Relaxed structures: AlMg on amorphous Al2O3

The learned potential PET-MAD made the oxide and the electrode by melting and quenching. DFT then relaxed the atoms toward forces of 0.1 eV/Å.

A periodic stack of oxide and electrode (Al89Mg30O87), relaxed in r2SCAN:
206
Lattice="10.5 0 0 0 10.5 0 0 0 26.684" pbc="T T T"
O 10.112 10.078 0.001
Al 6.196 7.256 0.124
O 7.667 8.418 0.118
Al 10 3.308 0.535
O 1.94 5.754 0.559
O 6.951 5.748 0.787
Al 0.337 6.293 0.798
O 4.435 1.596 1.194
O 1.282 3.123 1.201
O 9.214 1.855 1.336
O 4.168 4.481 1.267
O 2.572 9.443 1.388
Al 5.08 10.374 1.385
O 6.598 3.165 1.465
O 9.946 4.888 1.536
O 6.836 0.132 1.56
Al 10.092 0.295 1.634
O 5.682 8.356 1.655
Al 7.545 8.987 1.821
Al 7.535 1.727 1.862
Al 2.826 5.37 1.986
Al 4.903 3.068 2.079
O 0.4 7.566 2.076
O 1.001 0.93 2.427
Al 7.268 5.819 2.523
Al 1.942 8.25 2.542
O 9.138 9.578 2.512
O 3.187 7.016 2.648
O 7.958 7.447 2.739
Al 2.612 0.233 2.856
Al 1.449 2.706 2.932
Al 4.813 7.574 3.022
O 4.432 10.279 3.063
O 7.981 4.4 3.342
Al 9.724 4.601 3.317
O 5.68 6.068 3.267
Al 9.593 7.886 3.338
O 2.237 4.511 3.432
O 2.981 1.933 3.501
O 7.54 1.731 3.599
O 5.326 3.41 3.811
O 1.828 9.418 3.87
O 0.016 3.154 3.98
O 9.848 6.157 4.024
Al 7.084 3.245 4.522
Al 5.258 4.994 4.599
O 4.701 8.28 4.618
Al 5.038 10 4.727
O 10.133 8.39 4.984
Al 7.864 0.791 5.074
Al 2.424 4.95 5.218
O 9.574 0.527 5.274
Al 2.988 1.836 5.303
Al 0.64 9.923 5.284
O 6.713 10 5.297
O 1.378 1.189 5.388
O 3.995 5.837 5.442
O 6.691 4.717 5.525
Al 10.403 2.141 5.628
Al 10.264 6.689 5.669
O 3.911 0.382 5.755
O 1.28 5.96 5.931
O 7.379 2.225 5.978
O 3.015 3.442 5.993
Al 4.645 7.362 6.152
O 6.351 7.22 6.488
O 8.981 6.262 6.791
O 1.41 9.502 6.837
Al 7.271 5.753 6.854
Mg 7.221 8.901 7.013
Al 3.086 9.974 7.23
O 4.054 8.482 7.32
Mg 7.266 2.49 7.929
Mg 3.456 3.707 7.975
Al 10.162 3.002 8.101
Mg 0.536 9.432 8.615
Mg 9.419 6.215 8.765
Al 6.15 4.899 9.017
Mg 3.995 1.034 9.338
Mg 4.743 8.475 9.259
Al 1.154 4.582 9.543
Al 9.113 1.01 9.605
Al 8.414 8.751 9.596
Al 6.562 0.208 9.797
Al 1.216 1.594 9.914
Al 3.746 5.851 10.077
Al 1.353 7.176 10.263
Al 5.901 2.828 10.543
Mg 8.678 3.944 10.545
Al 6.714 6.671 10.74
Al 3.174 3.292 10.829
Al 2.585 9.624 10.778
Mg 10.322 9.811 11.587
Mg 9.35 6.746 11.814
Al 8.026 1.493 12.018
Mg 5.009 0.649 12.234
Mg 0.929 4.637 12.227
Mg 4.455 7.933 12.17
Mg 7.289 9.145 12.164
Mg 2.051 1.547 12.734
Mg 4.122 4.985 12.857
Mg 1.469 7.522 13.169
Al 6.351 3.299 13.3
Al 9.172 3.446 13.486
Mg 6.801 6.317 13.799
Al 10.133 0.888 13.905
Al 3.229 9.853 14.027
Mg 9.097 8.717 14.499
Al 5.801 9.127 14.621
Al 4.347 2.009 14.723
Mg 7.421 1.099 14.832
Al 10.144 5.799 14.756
Mg 2.107 3.96 14.855
Al 3.665 7.105 14.872
Al 7.713 4.032 15.669
Al 1.873 1.132 15.771
Mg 4.846 4.671 15.818
Mg 1.362 8.787 15.912
Al 10.237 2.868 15.984
Al 8.114 6.818 16.344
Al 9.791 0.207 16.508
Al 4.257 10.465 16.598
Al 5.581 7.334 16.651
Mg 1.836 5.97 16.932
Al 5.853 2.236 16.988
Mg 7.115 9.761 17.116
Al 9.618 4.988 17.487
Mg 3.067 2.965 17.718
Mg 8.457 2.166 18.041
Mg 3.296 8.147 18.127
Mg 6.688 4.881 18.155
Mg 9.995 8.011 18.173
O 2.563 3.648 19.518
Al 2.845 5.448 19.625
O 8.368 2.079 20.026
Al 9.002 4.609 20.019
O 3.775 8.483 19.979
O 7.18 4.895 20.112
O 6.871 9.873 20.143
O 9.507 8.07 20.218
O 10.434 3.531 20.595
O 1.692 6.751 20.648
O 6.329 7.492 20.6
Al 5.315 9.014 20.581
Al 7.861 8.441 20.702
Al 7.249 0.989 20.852
O 0.802 1.244 20.892
Al 1.762 2.886 20.867
O 4.186 5.459 20.905
Al 5.94 5.793 20.98
Al 9.702 1.904 21.255
Al 0.059 7.077 21.289
Al 2.87 7.926 21.381
O 9.589 5.621 21.46
O 5.946 1.648 21.698
O 8.693 0.479 21.897
O 2.948 1.755 21.854
O 1.826 9.197 22.048
Al 1.763 0.472 22.128
O 4.762 9.583 22.106
O 1.868 4.282 22.168
Al 0.078 4.355 22.352
O 7.83 8.482 22.482
Al 4.521 2.011 22.563
Al 3.377 5.135 22.721
O 9.972 2.745 22.829
O 6.341 5.804 22.763
O 3.41 7.03 22.789
O 4.63 3.744 22.979
O 0.267 7.351 23.108
Al 8.49 9.963 23.3
Al 6.867 7.35 23.491
O 1.016 0.255 23.736
Al 6.143 4.293 23.709
Al 1.06 8.896 23.695
Al 5.298 9.904 23.704
O 7.491 3.173 23.785
O 10.073 4.843 24.047
O 6.955 10.433 24.05
O 4.542 1.016 24.105
O 5.443 8.165 24.257
Al 9.322 3.203 24.448
Al 9.745 6.499 24.37
O 9.705 9.23 24.385
Al 7.273 1.583 24.596
O 3.313 5.476 24.553
O 8.074 6.928 24.643
Al 3.782 7.246 24.583
O 8.995 1.289 24.741
O 2.441 8.579 24.97
Al 0.139 0.736 25.253
O 5.787 4.588 25.421
O 0.33 2.641 25.641
O 3.506 3.044 25.831
Al 4.623 1.574 25.906
O 6.322 2.036 25.943
Al 4.079 4.882 26.046
O 10.213 7.11 26.045
Al 9.226 8.622 25.994
O 1.902 0.749 26.111
O 8.636 3.762 26.134
O 4.581 6.791 26.244
Al 2.774 9.737 26.322
O 4.499 10.196 26.345
Al 1.959 2.493 26.379
Al 6.963 4.044 26.625

A periodic stack of oxide and electrode (Al89Mg30O87), relaxed in r2SCAN:
206
Lattice="10.5 0 0 0 10.5 0 0 0 27.6574" pbc="T T T"
Al 2.92 6.198 0.218
O 6.34 3.635 0.38
O 9.099 4.661 0.386
Al 0.442 0.78 0.517
O 4.112 1.608 0.642
Al 5.886 1.953 0.583
O 3.614 4.457 0.623
O 6.333 6.107 0.584
Al 3.62 10.367 0.788
Al 2.923 2.89 0.935
O 1.787 10.102 0.851
O 1.188 6.274 1.039
Al 5.745 7.765 1.142
Al 1.18 8.194 1.102
Al 7.465 4.882 1.257
O 9.811 8.379 1.279
Al 10.229 5.457 1.531
O 4.049 7.075 1.478
O 5.039 9.612 1.571
O 10.352 1.402 2.083
O 6.287 1.506 2.255
O 8.763 6.235 2.289
O 2.468 2.733 2.658
O 6.659 7.897 2.683
Al 8.534 8.125 2.697
O 8.161 9.952 2.674
Al 6.346 10.217 2.691
O 0.328 4.392 2.786
O 1.893 8.21 2.819
O 7.386 4.247 2.938
Al 0.695 2.69 3.028
Al 3.321 7.082 3.099
Al 9.322 0.64 3.417
Al 6.651 2.729 3.525
O 2.768 5.484 3.522
Al 3.288 3.816 3.901
Al 8.226 5.661 3.972
O 8.109 1.853 4.103
Al 1.113 8.695 4.349
O 5.826 9.826 4.294
O 4.957 3.122 4.363
Al 0.973 5.308 4.369
O 8.569 7.537 4.397
O 10.276 9.89 4.399
O 0.075 2.013 4.532
O 4.307 7.59 4.532
Al 6.154 7.804 4.473
O 6.581 5.979 4.808
O 9.696 5.144 4.908
O 1.877 3.852 5.053
O 1.044 7.03 5.072
O 2.245 9.369 5.534
Al 9.023 2.397 5.61
Al 1.253 2.443 6.036
Al 3.492 8.191 6.022
Al 5.945 10.09 6.021
O 7.886 3.69 6.149
O 6.836 8.508 6.098
O 3.135 1.913 6.248
Al 4.808 2.598 6.179
Al 8.4 7.698 6.203
Al 10.119 10.264 6.248
Al 6.697 5.017 6.347
O 8.757 0.826 6.464
O 5.966 1.294 6.492
O 0.971 0.768 6.724
O 10.282 3.22 6.72
Al 9.431 4.807 6.706
O 9.935 8.528 6.708
O 4.428 9.506 6.779
Al 2.686 0.234 6.922
O 8.07 6.094 6.913
Al 0.885 7.314 6.946
O 5.295 4.124 7.004
O 2.656 7.249 7.231
O 0.111 5.871 7.558
Mg 7.473 1.371 7.902
Mg 4.543 9.52 8.816
Mg 5.085 4.471 9.108
Mg 2.969 6.767 9.218
Al 10.392 5.989 9.43
Mg 2.331 0.578 9.828
Al 7.143 9.881 9.864
Al 7.806 5.326 9.975
Al 0.738 8.545 9.953
Al 9.693 3.438 10.097
Al 9.406 0.712 10.388
Mg 6.982 2.44 10.732
Al 1.763 4.627 10.815
Mg 5.757 7.384 10.801
Mg 8.779 7.888 11.128
Al 5.071 0.354 11.213
Al 4.07 3.013 11.371
Mg 3.114 8.672 11.489
Al 1.045 2.222 11.606
Al 6.351 4.788 12.223
Al 9.146 5.077 12.252
Mg 0.443 9.982 12.3
Mg 0.862 6.891 12.433
Al 7.485 10.178 12.539
Mg 3.741 5.885 12.552
Al 9.085 2.209 12.806
Mg 3.01 0.805 12.906
Mg 5.868 2.008 13.526
Al 0.834 4.194 13.623
Al 4.874 9.229 13.563
Mg 7.213 7.247 13.671
Al 9.294 9.426 14.399
Al 3.239 3.202 14.544
Mg 8.234 4.3 14.734
Mg 1.994 8.809 14.686
Mg 0.826 1.287 14.847
Mg 5.358 5.109 14.985
Al 2.485 5.867 15.122
Mg 10.061 6.64 15.337
Al 8.403 1.477 15.35
Al 3.744 0.504 15.471
Mg 6.672 9.796 15.553
Mg 4.564 7.625 16.166
Mg 5.689 2.562 16.312
Mg 0.6 4.004 16.522
Al 7.485 6.864 16.56
Al 3.399 4.184 17.157
Mg 9.454 9.001 17.217
Al 1.659 7.358 17.292
Al 1.75 10.27 17.285
Al 10.126 1.388 17.465
Mg 8.212 3.822 17.565
Al 7.389 0.968 17.797
Al 5.763 5.333 17.854
Al 4.134 0.823 18.072
Al 6.208 9.091 18.215
Al 3.554 8.713 18.564
Mg 1.813 2.528 18.978
Mg 5.671 2.885 19.299
Mg 3.131 5.718 19.477
Al 10.47 0.509 19.975
O 3.631 8.5 20.436
Mg 7.228 0.37 20.471
O 0.643 2.084 20.61
Al 5.455 8.444 20.702
O 0.75 9.525 20.738
O 1.815 5.087 20.901
O 6.492 6.955 20.899
O 9.034 10.399 20.857
O 4.324 5.4 21.103
O 6.134 3.31 21.198
Al 6.043 5.146 21.17
Al 2.242 8.994 21.411
O 9.608 7.126 21.486
Al 0.596 6.115 21.604
Al 9.71 9.04 21.771
Al 7.857 7.013 22.017
Al 0.634 2.951 22.144
Al 3.186 4.629 22.158
O 1.742 7.442 22.165
O 5.452 9.262 22.313
O 7.113 0.923 22.444
O 2.339 3.1 22.602
O 0.08 4.723 22.742
O 8.046 8.612 22.715
Al 5.911 2.424 22.757
O 7.18 5.537 22.764
O 2.574 10.118 22.781
O 10.221 1.787 23.184
O 4.651 3.735 23.357
O 10.43 9.427 23.37
Al 6.964 9.836 23.418
O 4.615 1.22 23.459
Al 8.485 1.623 23.498
Al 4.291 9.881 23.528
O 3.092 5.621 23.705
Al 1.143 0.187 23.843
O 7.356 2.979 23.78
Al 2.353 7.169 23.785
Al 3.384 2.413 23.891
Al 7.258 4.655 24.309
Al 10.478 5.279 24.418
O 0.719 6.899 24.538
O 3.392 8.4 24.491
O 8.175 0.3 24.662
O 1.942 1.533 24.691
O 5.768 9.652 24.742
Al 4.206 4.846 24.893
Al 10.418 8.499 24.906
O 8.819 5.091 25.073
O 1.217 9.64 25.428
O 3.312 3.388 25.476
O 5.936 4.805 25.492
O 0.578 4.185 25.716
Al 1.699 2.812 25.898
O 9.214 8.138 26.029
Al 2.724 8.939 26.048
O 8.981 2.468 26.184
Al 8.282 0.954 26.304
Al 9.4 4.062 26.429
O 3.964 5.937 26.402
Al 5.849 9.793 26.478
O 4.072 9.816 26.799
O 6.599 0.872 26.998
Al 5.299 4.975 27.267
O 2.22 7.835 27.288
O 9.421 0.083 27.397
Al 8.775 8.86 27.499
O 1.482 2.247 27.599
O 6.892 8.725 27.552

A periodic stack of oxide and electrode (Al89Mg30O87), relaxed in r2SCAN:
206
Lattice="10.5 0 0 0 10.5 0 0 0 27.5811" pbc="T T T"
O 3.791 5.112 0.148
O 4.388 2.164 0.207
O 10.03 7.144 0.197
O 6.599 3.841 0.347
O 5.591 10.064 0.376
Al 5.575 8.36 0.455
O 0.228 1.372 0.635
Al 0.504 3.139 0.62
Al 4.921 3.842 0.677
O 7.323 7.908 0.823
Al 2.242 5.111 1.048
Al 5.46 1.031 1.193
O 0.316 9.307 1.286
Al 7.757 3.186 1.425
O 9.508 3.686 1.441
O 4.26 7.885 1.471
O 2.032 3.412 1.646
O 7.18 1.482 1.769
O 1.431 6.337 2.048
Al 0.115 7.636 1.959
Al 0.552 0.348 2.092
O 4.694 3.864 2.497
O 9.055 6.662 2.581
Al 7.481 7.506 2.56
O 4.508 1.192 2.704
O 2.091 0.772 2.8
Al 3.132 2.519 2.769
Al 9.312 4.893 2.817
O 7.638 4.231 2.904
Al 7.874 0.398 3.02
O 6.016 6.556 3.01
Al 4.389 7.407 3.103
O 9.663 0.514 3.172
O 7.377 9.155 3.306
Al 6.012 4.781 3.378
Al 3.517 0.015 3.594
O 0.263 4.742 3.845
O 3.339 6.242 3.945
Al 1.451 6.266 3.894
O 0.535 7.85 3.873
O 4.165 8.912 4.099
O 2.491 3.016 4.408
O 7.67 1.035 4.638
Al 9.662 0.649 4.998
Al 0.849 3.478 5
O 6.253 4.747 5.106
O 3.481 0.683 5.201
Al 7.392 8.982 5.166
O 10.02 2.331 5.341
O 7.34 7.311 5.435
Al 0.014 8.592 5.459
O 9.004 9.543 5.49
O 0.792 10.244 5.567
O 1.612 6.046 5.675
Al 3.377 5.954 5.775
Al 3.515 2.452 5.855
Al 4.483 8.983 5.94
O 6.087 9.895 6.014
Al 6.689 1.195 6.1
Al 7.397 5.766 6.146
O 5.318 2.323 6.202
O 8.99 5.005 6.245
O 3.803 4.315 6.326
Al 2.237 0.233 6.474
O 4.306 7.264 6.458
Al 5.522 4.054 6.564
O 0.661 3.95 6.722
Al 9.302 3.278 6.845
Al 0.215 5.747 6.849
O 10.254 7.492 6.792
O 2.369 1.877 7.073
O 7.896 2.081 7.115
O 3.218 9.44 7.088
O 6.482 5.109 7.564
Mg 3.345 7.884 8.323
Mg 1.489 3.011 8.388
Mg 10.032 7.83 8.746
Mg 7.799 2.052 9.133
Al 1.513 5.856 9.385
Al 9.538 4.432 9.495
Mg 6.479 5.488 9.501
Mg 1.236 10.004 9.737
Al 5.436 0.752 10.266
Al 2.861 1.436 10.825
Al 2.385 4.054 10.948
Al 4.056 6.385 10.854
Mg 10.383 1.876 10.979
Al 8.585 6.752 10.95
Al 3.76 9.194 11.06
Al 5.147 3.419 11.245
Mg 6.535 8.75 11.29
Al 9.423 9.375 11.29
Al 1.341 7.444 11.448
Al 7.902 3.813 11.523
Al 7.681 0.973 11.813
Al 10.417 4.868 12.046
Mg 6.384 6.125 12.614
Mg 1.544 10.093 12.674
Mg 4.583 0.926 13.039
Mg 1.767 2.694 13.316
Al 3.838 4.832 13.256
Al 9.812 7.512 13.441
Al 3.566 7.61 13.404
Al 9.267 2.601 13.584
Mg 6.198 3.403 14.265
Al 6.948 0.474 14.419
Mg 1.312 5.674 14.374
Mg 9.741 10.357 14.586
Al 7.295 8.11 14.655
Mg 8.625 5.208 15.037
Al 1.512 8.463 15.087
Al 5.234 6.199 15.303
Mg 2.533 0.617 15.351
Mg 4.773 9.052 15.59
Mg 3.492 3.689 15.943
Mg 0.52 2.621 15.998
Al 8.199 2.294 16.102
Mg 9.558 7.763 16.329
Al 5.312 1.471 16.392
Al 2.722 6.521 16.707
Mg 7.648 10.117 16.898
Al 0.342 5.231 17.016
Mg 6.605 4.433 17.273
Al 6.723 7.407 17.357
Al 2.662 9.15 17.515
Mg 0.131 10.378 17.459
Mg 2.614 1.528 18.009
Mg 9.658 2.961 18.505
Al 8.835 5.997 18.529
Mg 5.233 9.977 18.548
Al 4.328 7.16 18.597
Al 0.755 7.621 18.571
Mg 2.451 4.427 18.668
Mg 5.111 2.714 19.099
Mg 8.422 8.649 19.286
Al 7.611 4.121 20.108
O 8.845 2.838 20.36
O 3.845 7.423 20.445
O 1.056 7.627 20.516
O 1.984 4.824 20.615
O 5.362 9.93 20.579
Al 2.392 6.494 20.889
O 5.6 2.312 20.983
O 0.796 2.146 21.303
Al 8.729 6.488 21.259
O 8.301 8.229 21.316
Al 4.142 8.943 21.352
Al 0.992 9.128 21.428
O 2.582 9.955 21.38
O 10.193 10.329 21.427
Al 6.112 0.717 21.524
Al 9.532 1.692 21.541
O 7.507 5.194 21.628
O 7.861 0.645 21.746
O 3.16 2.502 21.845
Al 1.723 3.577 21.79
Al 2.122 1.078 21.948
Al 8.701 9.665 22.193
Al 4.749 3.157 22.325
O 4.819 4.943 22.423
O 2.416 6.471 22.701
O 9.707 6.371 22.829
O 4.465 8.305 22.977
O 5.363 0.425 23.131
Al 6.585 4.913 23.133
O 0.807 8.627 23.14
O 9.579 2.289 23.323
O 6.525 3.05 23.26
Al 4.199 6.431 23.361
Al 0.847 6.895 23.421
O 1.461 0.739 23.562
O 1.512 3.686 23.599
O 9.017 9.762 23.931
O 5.997 6.377 24.009
Al 8.093 2.79 24.112
O 4.313 2.938 24.141
O 8.093 4.582 24.349
Al 0.317 9.973 24.307
Al 5.551 1.677 24.429
Al 0.712 2.161 24.434
Al 4.774 9.565 24.379
Al 9.106 5.982 24.506
Al 2.929 3.826 24.727
O 3.527 5.536 24.949
O 0.305 6.242 25.027
O 6.49 9.153 24.997
O 7.294 1.437 25.052
Al 6.518 7.405 25.291
Al 7.929 10.262 25.275
O 4.486 0.615 25.417
O 3.702 8.504 25.391
O 10.416 0.945 25.494
O 8.226 7.094 25.659
O 2.212 2.576 25.809
O 0.712 9.056 25.806
Al 2.362 8.879 26.407
Al 3.31 1.314 26.538
Al 3.832 6.458 26.457
Al 0.68 6.349 26.734
O 5.465 7.139 26.685
O 8.818 9.737 26.753
O 2.249 7.145 26.993
Al 0.18 10.46 26.99
O 2.277 10.499 27.11
Al 8.641 8.025 27.191
O 0.973 4.732 27.396

A periodic stack of oxide and electrode (Al89Mg30O87), relaxed in r2SCAN:
206
Lattice="10.5 0 0 0 10.5 0 0 0 27.7985" pbc="T T T"
Al 3.866 1.439 0.201
O 4.793 2.955 0.196
O 5.826 7.68 0.334
Al 9.414 5.508 0.448
Al 2.186 5.71 0.354
O 5.227 0.096 0.55
Al 4.564 8.958 0.588
Al 6.421 3.373 0.727
O 8.798 3.793 0.733
Al 9.984 9.824 0.675
Al 6.939 0.187 0.94
O 0.557 5.229 0.908
O 1.343 9.777 0.917
O 9.987 1.035 1.064
O 7.287 1.885 1.084
O 8.348 6.658 1.056
O 2.405 7.303 1.157
Al 1.373 1.046 1.514
Al 6.718 6.585 1.49
O 5.928 4.95 1.611
Al 9.019 2.303 1.851
O 3.23 1.448 2.036
O 2.704 4.737 2.006
O 9.677 8.873 2.118
O 4.187 9.013 2.369
O 0.519 2.704 2.548
Al 0.981 4.43 2.47
Al 4.355 4.909 2.537
O 6.99 9.834 2.565
Al 3.024 7.692 2.74
Al 8.223 8.582 3.061
O 4.353 6.549 3.25
O 6.994 7.256 3.155
O 1.022 0.303 3.292
O 8.297 2.134 3.442
Al 0.36 9.186 3.429
Al 5.389 9.828 3.439
Al 3.868 2.095 3.529
O 4.726 3.697 3.781
O 0.093 5.076 3.769
O 1.68 8.039 3.821
O 5.317 1.05 3.932
Al 0.854 1.833 4.13
Al 5.68 7.09 4.35
Al 7.042 1.614 4.506
O 2.454 2.608 4.538
O 9.358 8.8 4.465
O 5.483 8.76 4.848
O 2.509 5.812 5.324
Al 10.248 5.138 5.449
O 10.449 1.481 5.535
Al 5.356 4.087 5.463
O 5.998 5.765 5.47
Al 1.692 7.317 5.545
O 7.576 0.314 5.603
O 6.673 2.929 5.685
Al 2.474 4.119 5.698
O 10.493 6.833 5.97
O 8.633 4.851 6.108
Al 9.358 8.177 6.138
O 0.79 3.89 6.233
Al 9.129 0.659 6.347
O 4.01 3.879 6.542
O 7.713 7.661 6.52
O 1.882 8.723 6.488
Mg 6.435 9.386 6.587
Al 7.337 5.959 6.726
Al 7.869 3.437 6.958
O 9.792 9.645 7.048
Al 0.411 2.419 7.261
O 9.017 2.175 7.36
O 1.374 0.948 7.64
Al 1.084 9.689 7.678
O 6.857 4.63 7.849
Mg 4.029 4.316 8.514
Mg 2.79 1.184 8.989
Al 5.638 0.021 9.227
Al 1.353 3.707 9.492
Mg 6.969 4.78 9.904
Al 9.923 5.515 9.935
Al 2.124 6.262 10.011
Mg 4.92 7.709 10.114
Al 1.801 9.043 10.214
Al 7.435 1.676 10.58
Al 4.818 2.502 10.62
Mg 9.488 10.1 10.555
Al 8.108 7.37 10.703
Al 9.777 2.811 11.096
Al 4.384 5.159 11.326
Al 1.912 2.004 11.468
Al 6.734 9.592 11.52
Mg 3.954 10.373 11.618
Al 0.204 7.422 11.734
Al 1.511 4.791 12.217
Al 8.859 5.224 12.396
Al 6.637 3.542 12.518
Mg 3.007 7.538 12.582
Mg 6.171 6.808 12.795
Mg 0.86 10.189 12.781
Al 8.398 1.109 13.12
Al 3.813 3.06 13.188
Mg 8.674 8.638 13.649
Mg 0.821 2.531 13.988
Al 5.534 9.499 14.008
Al 3.209 0.627 14.339
Al 5.402 4.796 14.649
Mg 0.014 6.225 14.576
Mg 5.982 1.798 14.717
Mg 8.617 3.692 14.773
Al 2.676 5.043 14.783
Al 9.863 0.404 15.338
Mg 4.12 7.47 15.301
Mg 1.538 9.002 15.387
Mg 7.005 6.962 15.85
Al 7.396 10.184 15.836
Mg 3.752 2.765 16.368
Al 0.844 3.866 16.391
Mg 4.232 10.096 16.637
Mg 9.455 8.364 16.669
Al 1.512 1.075 16.773
Al 6.761 3.934 16.828
Mg 1.642 6.572 16.963
Al 4.618 5.459 17.173
Mg 9.237 5.393 17.359
Mg 9.13 2.193 17.483
Al 6.181 1.326 17.691
Al 6.524 9.089 18.113
Mg 4.086 7.836 18.544
Mg 1.235 9.167 18.535
Mg 2.462 4.239 18.593
Al 5.243 3.502 18.978
Mg 6.864 6.188 19.13
Mg 3.513 0.913 19.265
O 8.856 5.801 19.337
Al 9.708 4.215 20.052
Al 9.84 6.964 20.297
O 0.561 8.274 20.274
Mg 6.43 0.493 20.506
O 2.444 4.067 20.5
O 0.096 2.614 20.675
O 0.244 5.505 20.891
O 2.551 1.102 21.074
O 8.425 0.521 21.333
Al 1.766 2.647 21.279
Al 5.031 4.886 21.264
O 6.609 5.962 21.264
O 8.621 7.835 21.325
O 8.483 3.7 21.411
Al 9.225 2.062 21.62
Al 1.879 5.304 21.714
Al 1.311 8.518 21.839
O 3.685 5.898 21.925
O 2.975 8.991 22.013
Al 8.872 9.467 22.046
Al 3.832 0.455 22.211
Al 7.439 4.745 22.338
Al 7.151 7.36 22.39
O 5.912 3.945 22.667
O 1.54 6.898 22.703
O 0.057 9.476 22.742
O 1.56 3.701 22.808
Al 3.688 7.523 22.843
O 5.467 7.805 22.896
O 3.837 2.198 23.091
O 7.537 9.076 23.163
O 9.715 2.045 23.323
O 7.924 6.039 23.491
Al 5.457 2.589 23.781
Al 5.884 9.325 23.788
O 4.374 10.236 23.801
Al 2.933 3.473 24.146
O 6.894 1.659 24.211
Al 0.163 3.326 24.245
O 10.361 5.092 24.346
Al 1.164 6.357 24.454
Al 0.2 9.398 24.536
Al 8.567 1.419 24.591
O 2.613 5.252 24.586
O 3.301 7.798 24.619
O 10.338 7.622 24.695
Al 9.029 6.32 24.937
O 1.606 2.596 25.056
O 4.535 3.451 25.072
O 9.187 10.264 25.103
O 1.632 10.126 25.266
Al 3.753 9.58 25.423
O 5.623 8.992 25.548
O 9.268 2.7 25.617
Al 3.423 6.358 25.766
O 7.885 7.568 25.831
O 5.247 6.09 25.851
Al 2.047 1.204 26.044
O 3.748 0.771 26.25
Al 6.171 7.492 26.289
Al 8.736 9.01 26.348
Al 4.957 4.287 26.549
O 9.104 5.371 26.506
O 1.736 6.783 26.559
Al 8.467 3.752 26.709
O 6.742 3.957 26.863
O 10.34 8.739 27.084
O 3.396 8.803 27.09
O 3.507 5.13 27.19
Al 1.67 8.394 27.558
O 1.998 1.701 27.737
O 8.145 9.855 27.774
